Relaxed point defects in TiMoC2 (R-3m)

Each is one defect in a periodic cell, named by the atoms that it adds and removes. Nearby atoms may have rearranged, and its site needn't be the most stable one. Unless it was free, the lattice is the bulk crystal's, which may come from another functional.

F in place of one C atom (C49FMo25Ti25), relaxed in r2SCAN:
100
Lattice="-7.6303 -4.4054 5.0415 0 8.8107 5.0415 -7.6303 4.4054 -5.0415" pbc="T T T"
Ti -7.628 4.407 -4.923
Mo -9.35 3.413 -2.624
Mo -5.906 3.413 -2.624
Mo -7.628 6.395 -2.624
C -12.211 1.761 -1.251
C -3.045 1.761 -1.251
C -7.628 9.699 -1.251
C -9.149 1.792 -1.23
C -6.107 1.792 -1.229
C -10.653 4.397 -1.23
C -4.603 4.397 -1.229
C -9.132 7.031 -1.229
C -6.124 7.031 -1.229
F -7.628 4.407 -1.082
Ti -10.662 2.655 0.03
Ti -4.594 2.655 0.03
Ti -7.628 7.91 0.03
Ti -7.628 2.51 0.127
Ti -9.27 5.355 0.127
Ti -5.985 5.355 0.128
C -7.628 0.853 1.212
C -10.706 6.184 1.212
C -4.55 6.184 1.212
C -13.746 0.875 1.255
C -10.69 0.882 1.261
C -4.566 0.883 1.26
C -1.51 0.875 1.255
C -12.211 3.517 1.261
C -9.154 3.525 1.258
C -6.101 3.525 1.258
C -3.045 3.517 1.261
C -7.628 6.17 1.258
C -9.149 8.82 1.26
C -6.107 8.821 1.261
C -7.628 11.471 1.255
Mo -10.685 -0.854 2.528
Mo -4.572 -0.854 2.528
Mo -7.627 -0.824 2.478
Mo -12.322 1.696 2.522
Mo -9.105 1.736 2.546
Mo -6.151 1.736 2.546
Mo -2.934 1.697 2.522
Mo -13.713 4.389 2.528
Mo -7.628 4.407 2.47
Mo -1.542 4.39 2.528
Mo -10.679 4.463 2.546
Mo -4.576 4.462 2.546
Mo -12.157 7.023 2.478
Mo -9.202 7.021 2.546
Mo -6.054 7.022 2.546
Mo -3.098 7.022 2.478
Mo -10.656 9.684 2.528
Mo -4.6 9.685 2.528
Mo -7.628 9.827 2.522
C -7.628 -2.649 3.782
C -9.157 0.004 3.804
C -6.099 0.004 3.804
C -10.675 2.648 3.768
C -7.628 2.643 3.815
C -4.581 2.648 3.768
C -12.205 5.284 3.804
C -9.156 5.289 3.815
C -6.1 5.289 3.814
C -3.051 5.284 3.804
C -13.738 7.935 3.782
C -10.676 7.932 3.804
C -7.628 7.925 3.768
C -4.579 7.932 3.804
C -1.517 7.935 3.783
Ti -9.167 -1.761 4.975
Ti -6.089 -1.761 4.975
Ti -10.669 0.886 5.034
Ti -4.586 0.887 5.033
Ti -12.197 3.533 5.034
Ti -9.141 3.533 5.021
Ti -6.115 3.533 5.021
Ti -3.058 3.533 5.034
Ti -13.739 6.158 4.975
Ti -7.628 6.154 5.021
Ti -1.517 6.158 4.974
Ti -12.2 8.823 4.975
Ti -9.156 8.801 5.033
Ti -6.1 8.801 5.034
Ti -3.056 8.823 4.974
Ti -7.628 0.869 5.083
Ti -10.692 6.176 5.083
Ti -4.564 6.176 5.083
C -7.628 -0.873 6.255
C -9.157 1.767 6.288
C -6.098 1.767 6.288
C -10.679 4.402 6.288
C -7.628 4.407 6.261
C -4.577 4.402 6.288
C -12.201 7.047 6.255
C -3.055 7.047 6.256
C -9.149 7.051 6.288
C -6.106 7.051 6.288
Mo -7.628 2.71 7.567
Mo -9.098 5.255 7.567
Mo -6.157 5.256 7.567
